Relaxed surfaces of W2Ti9O24 (P21)

Miller indices refer to the conventional cell with roughly a = 29.6 Å, b = 4.7 Å, c = 5.4 Å, beta = 94.7°. A slab's termination, or an adsorbate's site, needn't be the most stable one. Unless it was free, the lattice is the bulk crystal's, which may come from another functional.

A (100) slab (96 O, 36 Ti and 8 W atoms), relaxed in r2SCAN+U with the first 112 atoms held:
140
Lattice="4.6816 5.4334 0 -4.6816 5.4334 0 0 0 44.2796" pbc="T T F"
O 0.264 1.106 9.702
O -0.401 3.835 9.689
O 0.264 6.539 9.702
O -0.401 9.268 9.689
Ti 1.127 2.687 10.429
Ti -1.169 5.451 10.39
Ti 3.512 5.451 10.39
Ti 1.127 8.12 10.429
O -2.712 4.305 11.131
O 1.969 4.305 11.131
O -2.107 7.026 11.137
O 2.574 7.026 11.137
O 0.234 2.753 12.146
O -0.366 5.472 12.148
O 4.316 5.472 12.148
O 0.234 8.186 12.146
Ti -1.213 1.62 12.9
Ti -3.554 4.348 12.854
Ti 1.128 4.348 12.854
Ti -1.213 7.053 12.9
O -2.106 3.215 13.608
O 2.575 3.215 13.608
O -2.706 5.93 13.607
O 1.975 5.93 13.607
O -0.372 1.663 14.624
O 0.233 4.375 14.618
O -0.372 7.096 14.624
O 0.233 9.808 14.618
Ti -1.214 3.281 15.325
Ti -1.214 8.714 15.325
Ti -3.51 5.95 15.364
Ti 1.172 5.95 15.364
O -2.077 4.862 16.053
O 2.605 4.862 16.053
O -2.742 7.566 16.066
O 1.94 7.566 16.066
O 0.216 0.481 17.118
O -0.359 3.275 17.114
O 0.216 5.914 17.118
O -0.359 8.708 17.114
Ti 1.127 2.306 17.828
Ti 1.127 7.739 17.828
W -1.193 4.964 18.022
W 3.488 4.964 18.022
O -2.611 3.749 18.334
O 2.071 3.749 18.334
O -2.133 6.424 18.34
O 2.549 6.424 18.34
O -0.453 4.693 19.633
O -0.453 10.126 19.633
O 0.445 1.956 19.667
O 0.445 7.389 19.667
O -2.083 2.905 20.971
O -2.557 5.662 20.963
O 2.125 5.662 20.963
O -2.083 8.339 20.971
W 1.178 1.684 21.282
W 1.178 7.117 21.282
Ti -1.134 4.343 21.469
Ti 3.547 4.343 21.469
O -0.227 0.736 22.184
O 0.347 3.377 22.189
O -0.227 6.17 22.184
O 0.347 8.811 22.189
O -1.954 4.515 23.237
O 2.728 4.515 23.237
O -2.617 7.222 23.249
O 2.064 7.222 23.249
Ti 1.229 3.381 23.97
Ti -1.187 6.131 23.951
Ti 3.495 6.131 23.951
Ti 1.229 8.814 23.97
O -0.244 2.275 24.685
O 0.357 4.986 24.678
O -0.244 7.709 24.685
O 0.357 10.419 24.678
O -2.582 3.439 25.691
O 2.099 3.439 25.691
O -1.988 6.159 25.693
O 2.693 6.159 25.693
Ti -1.102 2.311 26.427
Ti -3.498 5.02 26.408
Ti 1.183 5.02 26.408
Ti -1.102 7.744 26.427
O 0.344 1.172 27.161
O -0.236 3.888 27.161
O 0.344 6.605 27.161
O -0.236 9.321 27.161
O -1.997 2.347 28.167
O -2.577 5.064 28.166
O 2.105 5.064 28.166
O -1.997 7.78 28.167
Ti -1.157 3.932 28.92
Ti -3.442 6.641 28.901
Ti 1.239 6.641 28.901
Ti -1.157 9.365 28.92
O 0.352 2.792 29.635
O -0.242 5.513 29.637
O 4.44 5.513 29.637
O 0.352 8.226 29.635
O -1.984 3.966 30.65
O 2.698 3.966 30.65
O -2.585 6.676 30.643
O 2.097 6.676 30.643
Ti 1.154 2.821 31.377
Ti -1.112 5.571 31.358
Ti 3.57 5.571 31.358
Ti 1.154 8.254 31.377
O -0.277 1.729 32.079
O 0.387 4.436 32.091
O -0.277 7.163 32.079
O 0.387 9.87 32.091
O -2.658 6.643 6.193
O 2.024 6.643 6.194
O -0.243 2.297 7.329
O 0.104 5.009 7.275
O -0.243 7.731 7.33
O 0.104 10.442 7.275
W -3.527 6.463 7.641
W 1.154 6.463 7.641
Ti -1.122 3.706 8.018
Ti -1.122 9.141 8.017
O 1.994 2.689 8.619
O -2.163 5.417 8.643
O 2.519 5.417 8.644
O 1.994 8.123 8.619
O 2.152 2.851 33.137
O 2.153 8.284 33.138
O -2.005 5.577 33.16
O 2.677 5.577 33.16
Ti -3.567 4.563 33.768
Ti 1.114 4.564 33.767
W -1.171 1.809 34.136
W -1.171 7.243 34.136
O 0.231 0.535 34.445
O 0.231 5.969 34.446
O -0.114 3.258 34.505
O -0.113 8.691 34.505
O -2.034 7.056 35.587
O 2.648 7.057 35.587

A (100) slab (96 O, 36 Ti and 8 W atoms), relaxed in r2SCAN+U with the first 42 atoms held:
140
Lattice="4.6816 5.4334 0 -4.6816 5.4334 0 0 0 44.2796" pbc="T T F"
O -2.658 6.643 6.192
O 2.024 6.643 6.193
O -0.243 2.297 7.329
O 0.104 5.009 7.275
O -0.243 7.731 7.329
O 0.104 10.442 7.275
W -3.527 6.463 7.641
W 1.154 6.463 7.641
Ti -1.122 3.706 8.017
Ti -1.122 9.141 8.017
O 1.994 2.689 8.618
O -2.163 5.417 8.643
O 2.519 5.417 8.643
O 1.994 8.123 8.619
O 0.264 1.106 9.702
O -0.401 3.835 9.688
O 0.264 6.539 9.702
O -0.401 9.268 9.688
Ti 1.127 2.687 10.429
Ti -1.169 5.451 10.39
Ti 3.512 5.451 10.39
Ti 1.127 8.12 10.429
O -2.712 4.305 11.131
O 1.969 4.305 11.131
O -2.107 7.026 11.136
O 2.574 7.026 11.136
O 0.234 2.753 12.146
O -0.366 5.472 12.148
O 4.316 5.472 12.148
O 0.234 8.186 12.146
Ti -1.213 1.62 12.9
Ti -3.554 4.348 12.854
Ti 1.128 4.348 12.854
Ti -1.213 7.053 12.9
O -2.106 3.215 13.608
O 2.575 3.215 13.608
O -2.706 5.93 13.606
O 1.975 5.93 13.606
O -0.372 1.663 14.623
O 0.233 4.375 14.618
O -0.372 7.096 14.623
O 0.233 9.808 14.618
Ti -1.214 3.282 15.325
Ti -1.214 8.716 15.325
Ti -3.512 5.951 15.363
Ti 1.17 5.951 15.363
O -2.076 4.863 16.051
O 2.606 4.863 16.051
O -2.742 7.567 16.065
O 1.94 7.567 16.065
O 0.216 0.481 17.117
O -0.359 3.275 17.115
O 0.216 5.914 17.117
O -0.359 8.708 17.115
Ti 1.127 2.304 17.826
Ti 1.127 7.738 17.826
W -1.194 4.964 18.022
W 3.487 4.964 18.022
O -2.612 3.751 18.333
O 2.07 3.751 18.333
O -2.129 6.427 18.34
O 2.552 6.427 18.34
O -0.452 4.694 19.632
O -0.452 10.127 19.632
O 0.448 1.955 19.669
O 0.448 7.388 19.669
O -2.076 2.899 20.972
O -2.559 5.653 20.959
O 2.123 5.653 20.959
O -2.076 8.333 20.972
W 1.183 1.679 21.282
W 1.183 7.112 21.282
Ti -1.138 4.346 21.47
Ti 3.543 4.346 21.47
O -0.223 0.738 22.182
O 0.354 3.379 22.186
O -0.223 6.171 22.182
O 0.354 8.812 22.186
O -1.948 4.514 23.237
O 2.733 4.514 23.237
O -2.615 7.22 23.25
O 2.067 7.22 23.25
Ti 1.216 3.377 23.954
Ti -1.181 6.127 23.961
Ti 3.501 6.127 23.961
Ti 1.216 8.81 23.954
O -0.242 2.278 24.684
O 0.367 4.984 24.676
O -0.242 7.711 24.684
O 0.367 10.417 24.676
O -2.578 3.429 25.691
O 2.104 3.429 25.691
O -1.976 6.152 25.696
O 2.706 6.152 25.696
Ti -1.119 2.323 26.431
Ti -3.484 4.989 26.413
Ti 1.198 4.989 26.413
Ti -1.119 7.756 26.431
O 0.354 1.166 27.156
O -0.226 3.882 27.159
O 0.354 6.6 27.156
O -0.226 9.316 27.159
O -1.984 2.337 28.17
O -2.57 5.057 28.168
O 2.111 5.057 28.168
O -1.984 7.77 28.17
Ti -3.47 6.634 28.851
Ti 1.212 6.634 28.851
Ti -1.129 3.924 28.958
Ti -1.129 9.358 28.958
O 0.375 2.779 29.646
O 0.375 8.213 29.646
O -0.228 5.502 29.652
O 4.453 5.502 29.652
O -2.557 6.653 30.639
O 2.124 6.653 30.639
O -1.973 3.954 30.65
O 2.708 3.954 30.65
Ti 1.208 2.702 31.401
Ti -1.155 5.576 31.385
Ti 3.526 5.576 31.385
Ti 1.208 8.136 31.401
O -0.197 1.658 32.069
O 0.353 4.385 32.099
O -0.197 7.092 32.069
O 0.353 9.818 32.099
O 2.184 2.83 33.149
O 2.185 8.263 33.149
O -2.021 5.581 33.163
O 2.661 5.581 33.163
Ti -3.593 4.513 33.735
Ti 1.088 4.514 33.734
W -1.157 1.763 34.179
W -1.158 7.197 34.179
O 0.219 0.49 34.475
O -0.1 3.214 34.523
O 0.219 5.923 34.476
O -0.099 8.647 34.523
O -2.031 7.042 35.623
O 2.651 7.044 35.623

A (100) slab with H added as an adsorbate (1 H, 96 O, 36 Ti and 8 W atoms), relaxed in r2SCAN+U with the first 42 atoms held:
141
Lattice="4.6816 5.4334 0 -4.6816 5.4334 0 0 0 44.2796" pbc="T T F"
O -2.658 6.643 6.192
O 2.024 6.643 6.193
O -0.243 2.297 7.329
O 0.104 5.009 7.275
O -0.243 7.731 7.329
O 0.104 10.442 7.275
W -3.527 6.463 7.641
W 1.154 6.463 7.641
Ti -1.122 3.706 8.017
Ti -1.122 9.141 8.017
O 1.994 2.689 8.618
O -2.163 5.417 8.643
O 2.519 5.417 8.643
O 1.994 8.123 8.619
O 0.264 1.106 9.702
O -0.401 3.835 9.688
O 0.264 6.539 9.702
O -0.401 9.268 9.688
Ti 1.127 2.687 10.429
Ti -1.169 5.451 10.39
Ti 3.512 5.451 10.39
Ti 1.127 8.12 10.429
O -2.712 4.305 11.131
O 1.969 4.305 11.131
O -2.107 7.026 11.136
O 2.574 7.026 11.136
O 0.234 2.753 12.146
O -0.366 5.472 12.148
O 4.316 5.472 12.148
O 0.234 8.186 12.146
Ti -1.213 1.62 12.9
Ti -3.554 4.348 12.854
Ti 1.128 4.348 12.854
Ti -1.213 7.053 12.9
O -2.106 3.215 13.608
O 2.575 3.215 13.608
O -2.706 5.93 13.606
O 1.975 5.93 13.606
O -0.372 1.663 14.623
O 0.233 4.375 14.618
O -0.372 7.096 14.623
O 0.233 9.808 14.618
Ti -1.218 3.282 15.328
Ti -1.231 8.728 15.331
Ti -3.52 5.945 15.362
Ti 1.145 5.962 15.356
O -2.079 4.862 16.054
O 2.602 4.864 16.055
O -2.74 7.568 16.066
O 1.942 7.567 16.066
O 0.213 0.492 17.119
O -0.356 3.282 17.117
O 0.212 5.925 17.119
O -0.355 8.715 17.115
Ti 1.128 2.297 17.822
Ti 1.127 7.732 17.824
W -1.199 4.959 18.027
W 3.48 4.96 18.022
O -2.608 3.748 18.346
O 2.074 3.748 18.344
O -2.136 6.425 18.345
O 2.545 6.425 18.345
O -0.452 4.707 19.641
O -0.448 10.14 19.638
O 0.45 1.974 19.674
O 0.449 7.403 19.674
O -2.079 2.927 20.982
O -2.553 5.679 20.972
O 2.129 5.677 20.971
O -2.074 8.362 20.977
W 1.198 1.721 21.282
W 1.19 7.145 21.284
Ti -1.133 4.386 21.474
Ti 3.561 4.389 21.464
O -0.219 0.754 22.194
O 0.352 3.4 22.199
O -0.219 6.19 22.196
O 0.353 8.835 22.2
O -1.946 4.538 23.254
O 2.74 4.537 23.255
O -2.61 7.247 23.263
O 2.074 7.245 23.263
Ti 3.517 6.168 23.935
Ti 1.237 3.425 23.95
Ti -1.177 6.171 23.962
Ti 1.232 8.85 23.955
O -0.232 2.301 24.702
O -4.31 5.011 24.694
O 0.37 5.012 24.696
O -0.232 7.737 24.701
O -2.569 3.466 25.71
O 2.113 3.469 25.713
O -1.977 6.194 25.717
O 2.701 6.192 25.712
Ti -1.11 2.344 26.413
Ti -3.467 5.033 26.407
Ti 1.235 5.048 26.394
Ti -1.104 7.799 26.434
O 0.36 1.208 27.177
O -0.226 3.928 27.184
O 0.361 6.642 27.183
O -0.216 9.359 27.192
O -1.978 2.385 28.209
O -2.554 5.105 28.197
O 2.123 5.109 28.198
O -1.974 7.82 28.198
Ti -3.449 6.675 28.848
Ti -1.086 3.966 28.887
Ti 1.221 6.689 28.856
Ti -1.148 9.417 28.95
O 0.388 2.839 29.664
O -0.219 5.549 29.688
O 4.464 5.566 29.684
O 0.376 8.259 29.711
O -1.976 4.004 30.702
O 2.721 4.023 30.679
O -2.531 6.711 30.667
O 2.113 6.704 30.707
Ti 1.311 8.271 31.347
Ti 1.235 2.769 31.382
Ti -1.135 5.616 31.359
Ti 3.565 5.648 31.383
O -0.175 1.727 32.11
O 0.395 4.463 32.128
O 0.371 9.885 32.14
O -0.244 7.181 32.226
O 2.216 2.939 33.15
O -2.47 2.909 33.214
O -1.981 5.61 33.19
O 2.711 5.658 33.244
Ti 1.203 4.468 33.715
Ti -3.515 4.615 33.724
W -0.908 7.225 34.072
W -1.147 1.832 34.204
O 0.307 0.581 34.563
O -0.051 3.272 34.56
O 0.297 5.982 34.577
O -0.044 8.701 34.587
H -3.06 6.828 35.339
O -2.12 7.09 35.473
O 2.698 7.128 35.672

A (100) slab with H added as an adsorbate (1 H, 96 O, 36 Ti and 8 W atoms, net moment 1 μB), relaxed in r2SCAN+U with the first 42 atoms held:
141
Lattice="4.6816 5.4334 0 -4.6816 5.4334 0 0 0 44.2796" pbc="T T F"
O -2.658 6.643 6.192
O 2.024 6.643 6.193
O -0.243 2.297 7.329
O 0.104 5.009 7.275
O -0.243 7.731 7.329
O 0.104 10.442 7.275
W -3.527 6.463 7.641
W 1.154 6.463 7.641
Ti -1.122 3.706 8.017
Ti -1.122 9.141 8.017
O 1.994 2.689 8.618
O -2.163 5.417 8.643
O 2.519 5.417 8.643
O 1.994 8.123 8.619
O 0.264 1.106 9.702
O -0.401 3.835 9.688
O 0.264 6.539 9.702
O -0.401 9.268 9.688
Ti 1.127 2.687 10.429
Ti -1.169 5.451 10.39
Ti 3.512 5.451 10.39
Ti 1.127 8.12 10.429
O -2.712 4.305 11.131
O 1.969 4.305 11.131
O -2.107 7.026 11.136
O 2.574 7.026 11.136
O 0.234 2.753 12.146
O -0.366 5.472 12.148
O 4.316 5.472 12.148
O 0.234 8.186 12.146
Ti -1.213 1.62 12.9
Ti -3.554 4.348 12.854
Ti 1.128 4.348 12.854
Ti -1.213 7.053 12.9
O -2.106 3.215 13.608
O 2.575 3.215 13.608
O -2.706 5.93 13.606
O 1.975 5.93 13.606
O -0.372 1.663 14.623
O 0.233 4.375 14.618
O -0.372 7.096 14.623
O 0.233 9.808 14.618
Ti -1.226 3.295 15.326
Ti -1.215 8.709 15.328
Ti 1.169 5.941 15.361
Ti -3.533 5.958 15.36
O 2.6 4.861 16.044
O -2.078 4.861 16.062
O -2.736 7.565 16.065
O 1.938 7.567 16.07
O 0.211 0.496 17.108
O -0.361 3.281 17.117
O 0.209 5.921 17.127
O -0.352 8.71 17.116
Ti 1.12 2.299 17.821
Ti 1.14 7.723 17.822
W -1.199 4.96 18.026
W 3.487 4.955 18.023
O 2.069 3.743 18.337
O -2.604 3.741 18.35
O -2.14 6.418 18.351
O 2.534 6.418 18.353
O -0.434 10.131 19.61
O 0.447 1.977 19.67
O -0.455 4.707 19.653
O 0.449 7.4 19.702
O -2.069 2.924 21.017
O -2.542 5.661 21.017
O 2.138 5.695 21.013
O -2.042 8.336 20.975
W 1.271 1.779 21.25
W 1.181 7.156 21.306
Ti -1.142 4.402 21.466
Ti 3.636 4.488 21.501
O 0.378 3.408 22.22
O -0.203 6.184 22.242
O -0.168 0.791 22.259
O 0.383 8.812 22.268
O -1.927 4.536 23.303
O 2.107 7.244 23.325
O -2.571 7.259 23.32
O 2.732 4.536 23.361
Ti 1.271 3.434 23.93
Ti 3.589 6.129 23.915
Ti -1.171 6.159 23.988
Ti 1.289 8.811 23.973
O -0.205 2.306 24.764
O -4.285 5.005 24.755
O 0.385 5.011 24.754
O -0.209 7.729 24.766
O -2.539 3.456 25.767
O 2.135 3.46 25.774
O -1.957 6.187 25.769
O 2.72 6.182 25.78
Ti -1.074 2.315 26.406
Ti -3.46 4.999 26.44
Ti 1.277 5.044 26.4
Ti -1.098 7.781 26.445
O 0.378 1.185 27.235
O -0.195 3.904 27.245
O 0.373 6.624 27.246
O -0.186 9.341 27.253
O -1.971 2.374 28.27
O -2.521 5.092 28.253
O 2.15 5.096 28.259
O -1.961 7.809 28.255
Ti -1.059 3.936 28.901
Ti -3.409 6.663 28.876
Ti 1.253 6.677 28.88
Ti -1.131 9.404 28.985
O 0.404 2.811 29.721
O -0.195 5.526 29.746
O 4.487 5.541 29.742
O 0.393 8.234 29.768
O 2.742 4.003 30.728
O -2.504 6.686 30.72
O -1.955 3.981 30.759
O 2.14 6.686 30.76
Ti 1.237 2.733 31.431
Ti -1.113 5.59 31.388
Ti 3.582 5.607 31.417
Ti 1.335 8.249 31.389
O -0.148 1.693 32.164
O 0.415 4.429 32.181
O 0.387 9.851 32.189
O -0.215 7.144 32.279
O 2.242 2.911 33.198
O -1.962 5.581 33.234
O -2.447 2.88 33.26
O 2.727 5.631 33.292
Ti 1.23 4.431 33.762
Ti -3.492 4.591 33.772
W -0.883 7.188 34.121
W -1.127 1.8 34.25
O 0.318 0.536 34.613
O -0.024 3.233 34.611
O 0.315 5.946 34.633
O -0.017 8.664 34.627
H -3.035 6.817 35.427
O -2.091 7.063 35.529
O 2.716 7.101 35.718

A (100) slab with H added as an adsorbate (1 H, 96 O, 36 Ti and 8 W atoms, net moment 1 μB), relaxed in r2SCAN+U with the first 42 atoms held:
141
Lattice="4.6816 5.4334 0 -4.6816 5.4334 0 0 0 44.2796" pbc="T T F"
O -2.034 7.056 6.192
O 2.648 7.057 6.193
O 0.231 0.535 7.335
O -0.114 3.258 7.275
O 0.231 5.969 7.334
O -0.113 8.691 7.275
W -1.171 1.809 7.644
W -1.171 7.243 7.644
Ti -3.567 4.563 8.012
Ti 1.114 4.564 8.012
O 2.152 2.851 8.642
O -2.005 5.577 8.62
O 2.677 5.577 8.62
O 2.153 8.284 8.642
O -0.277 1.729 9.701
O 0.387 4.436 9.689
O -0.277 7.163 9.701
O 0.387 9.87 9.689
Ti 1.154 2.821 10.403
Ti -1.112 5.571 10.422
Ti 3.57 5.571 10.422
Ti 1.154 8.254 10.403
O -1.984 3.966 11.13
O 2.698 3.966 11.13
O -2.585 6.676 11.137
O 2.097 6.676 11.137
O 0.352 2.792 12.145
O -0.242 5.513 12.143
O 4.44 5.513 12.143
O 0.352 8.226 12.145
Ti -1.157 3.932 12.86
Ti -3.442 6.641 12.879
Ti 1.239 6.641 12.879
Ti -1.157 9.365 12.86
O -1.997 2.347 13.613
O -2.577 5.064 13.613
O 2.105 5.064 13.613
O -1.997 7.78 13.613
O 0.344 1.172 14.619
O -0.236 3.888 14.618
O 0.344 6.605 14.619
O -0.236 9.321 14.618
Ti -1.096 2.31 15.351
Ti -3.5 5.014 15.373
Ti 1.19 5.022 15.376
Ti -1.104 7.74 15.351
O -2.582 3.44 16.091
O 2.1 3.439 16.089
O -1.986 6.159 16.086
O 2.692 6.16 16.088
O -0.246 2.276 17.097
O 0.354 4.987 17.103
O -0.242 7.706 17.097
O 0.357 10.416 17.103
Ti 1.23 3.386 17.815
Ti -1.183 6.139 17.827
Ti 3.508 6.132 17.833
Ti 1.236 8.808 17.812
O -1.955 4.515 18.549
O 2.721 4.518 18.542
O -2.613 7.225 18.521
O 2.066 7.224 18.543
O -0.224 0.722 19.587
O 0.339 3.376 19.593
O -0.222 6.166 19.605
O 0.35 8.804 19.597
Ti 3.554 4.35 20.305
Ti -1.15 4.352 20.307
W 1.181 1.692 20.499
W 1.179 7.119 20.507
O -2.091 2.912 20.83
O -2.545 5.667 20.83
O 2.127 5.667 20.831
O -2.082 8.344 20.813
O 0.426 1.952 22.089
O 0.446 7.375 22.137
O -0.454 10.108 22.149
O -0.458 4.684 22.18
O -2.628 3.733 23.493
O 2.031 3.751 23.453
O -2.148 6.392 23.494
O 2.534 6.425 23.496
W 3.402 4.873 23.727
W -1.2 4.924 23.779
Ti 1.03 2.168 23.982
Ti 1.133 7.684 23.96
O 0.158 0.426 24.737
O -0.398 3.278 24.748
O 0.191 5.901 24.721
O -0.391 8.679 24.704
O -2.12 4.848 25.8
O 2.556 4.829 25.802
O 1.909 7.545 25.784
O -2.744 7.551 25.84
Ti -3.593 5.953 26.388
Ti -1.303 8.672 26.412
Ti -1.277 3.316 26.481
Ti 1.142 5.934 26.452
O -0.405 1.644 27.219
O -0.394 7.072 27.229
O 0.192 9.781 27.24
O 0.185 4.359 27.254
O 1.941 5.904 28.247
O -2.155 3.187 28.25
O 2.541 3.189 28.256
O -2.734 5.902 28.27
Ti -1.242 1.612 28.864
Ti -3.656 4.345 28.896
Ti -1.26 7.023 28.86
Ti 1.116 4.312 28.976
O 0.189 2.724 29.729
O 4.262 5.456 29.71
O 0.19 8.174 29.737
O -0.402 5.467 29.759
O 1.929 4.268 30.724
O 2.492 7.015 30.711
O -2.736 4.291 30.755
O -2.15 7.018 30.754
Ti 1.097 2.66 31.414
Ti -1.352 5.451 31.377
Ti 3.419 5.54 31.433
Ti 1.104 8.109 31.376
O 0.135 1.145 32.154
O -0.395 3.854 32.18
O -0.423 9.275 32.174
O 0.205 6.563 32.273
O 2.433 5.357 33.187
O 1.956 8.12 33.229
O 1.946 2.64 33.283
O -2.244 5.392 33.252
Ti -1.197 3.681 33.762
Ti -1.235 9.268 33.752
W 0.874 6.517 34.114
W -3.563 6.468 34.242
O -0.324 2.3 34.607
O 0.008 5.043 34.621
O -0.32 7.761 34.63
O 0.018 10.468 34.601
H 3.031 6.906 35.397
O 2.092 6.64 35.512
O -2.723 6.599 35.709

A (100) slab with H added as an adsorbate (1 H, 96 O, 36 Ti and 8 W atoms), relaxed in r2SCAN+U with the first 42 atoms held:
141
Lattice="4.6816 5.4334 0 -4.6816 5.4334 0 0 0 44.2796" pbc="T T F"
O -2.658 6.643 6.192
O 2.024 6.643 6.193
O -0.243 2.297 7.329
O 0.104 5.009 7.275
O -0.243 7.731 7.329
O 0.104 10.442 7.275
W -3.527 6.463 7.641
W 1.154 6.463 7.641
Ti -1.122 3.706 8.017
Ti -1.122 9.141 8.017
O 1.994 2.689 8.618
O -2.163 5.417 8.643
O 2.519 5.417 8.643
O 1.994 8.123 8.619
O 0.264 1.106 9.702
O -0.401 3.835 9.688
O 0.264 6.539 9.702
O -0.401 9.268 9.688
Ti 1.127 2.687 10.429
Ti -1.169 5.451 10.39
Ti 3.512 5.451 10.39
Ti 1.127 8.12 10.429
O -2.712 4.305 11.131
O 1.969 4.305 11.131
O -2.107 7.026 11.136
O 2.574 7.026 11.136
O 0.234 2.753 12.146
O -0.366 5.472 12.148
O 4.316 5.472 12.148
O 0.234 8.186 12.146
Ti -1.213 1.62 12.9
Ti -3.554 4.348 12.854
Ti 1.128 4.348 12.854
Ti -1.213 7.053 12.9
O -2.106 3.215 13.608
O 2.575 3.215 13.608
O -2.706 5.93 13.606
O 1.975 5.93 13.606
O -0.372 1.663 14.623
O 0.233 4.375 14.618
O -0.372 7.096 14.623
O 0.233 9.808 14.618
Ti -1.226 3.29 15.329
Ti -1.227 8.726 15.329
Ti -3.53 5.957 15.359
Ti 1.149 5.957 15.358
O -2.079 4.863 16.054
O 2.602 4.863 16.053
O -2.742 7.567 16.066
O 1.94 7.567 16.065
O 0.213 0.489 17.119
O -0.359 3.278 17.116
O 0.213 5.922 17.119
O -0.359 8.712 17.116
Ti 1.124 2.295 17.825
Ti 1.124 7.728 17.823
W -1.203 4.957 18.022
W 3.48 4.958 18.023
O -2.615 3.749 18.342
O 2.067 3.75 18.342
O -2.133 6.425 18.345
O 2.548 6.426 18.344
O -0.457 4.696 19.639
O -0.457 10.13 19.639
O 0.449 1.961 19.675
O 0.446 7.395 19.673
O -2.081 2.91 20.981
O -2.56 5.66 20.971
O 2.119 5.661 20.969
O -2.081 8.344 20.983
W 1.187 1.697 21.286
W 1.187 7.133 21.282
Ti -1.13 4.37 21.468
Ti 3.549 4.37 21.469
O -0.227 0.739 22.194
O 0.347 3.385 22.199
O -0.227 6.171 22.194
O 0.346 8.816 22.2
O -1.95 4.518 23.254
O 2.729 4.519 23.252
O -2.616 7.227 23.263
O 2.063 7.226 23.26
Ti 1.24 8.822 23.949
Ti 1.225 3.407 23.955
Ti 3.503 6.14 23.962
Ti -1.182 6.15 23.951
O -0.237 2.283 24.697
O 0.365 4.99 24.697
O -0.238 7.716 24.702
O 0.359 10.425 24.686
O 2.11 3.446 25.711
O -2.576 3.45 25.709
O -1.987 6.174 25.713
O 2.699 6.174 25.712
Ti -1.103 2.352 26.419
Ti -3.481 5.024 26.385
Ti 1.215 5.01 26.416
Ti -1.105 7.771 26.424
O 0.351 1.184 27.181
O -0.224 3.903 27.187
O 0.357 6.618 27.177
O -0.226 9.334 27.188
O -1.984 2.364 28.194
O -2.562 5.077 28.185
O 2.123 5.084 28.197
O -1.979 7.79 28.204
Ti -3.444 6.64 28.841
Ti 1.234 6.66 28.849
Ti -1.167 3.948 28.944
Ti -1.109 9.368 28.948
O 0.37 2.809 29.662
O -0.219 5.541 29.68
O 4.468 5.528 29.685
O 0.381 8.245 29.684
O -1.966 4.004 30.681
O 2.713 3.984 30.694
O -2.548 6.69 30.698
O 2.145 6.686 30.668
Ti 1.206 2.769 31.312
Ti 3.563 5.615 31.375
Ti -1.092 5.653 31.361
Ti 1.263 8.186 31.4
O -0.199 1.709 32.138
O 0.372 4.424 32.114
O 0.398 9.871 32.144
O -0.164 7.129 32.151
O -2.447 2.902 33.161
O 2.211 2.922 33.225
O 2.668 5.621 33.192
O -1.906 5.629 33.307
Ti 1.156 4.512 33.694
Ti -3.524 4.489 33.754
W -1.047 1.787 34.158
W -1.208 7.268 34.186
O 0.27 0.525 34.518
O -0.068 3.275 34.556
O -0.039 8.654 34.555
O 0.373 6.014 34.708
H 1.078 6.515 35.197
O 2.613 7.067 35.543
O -2.014 7.146 35.67
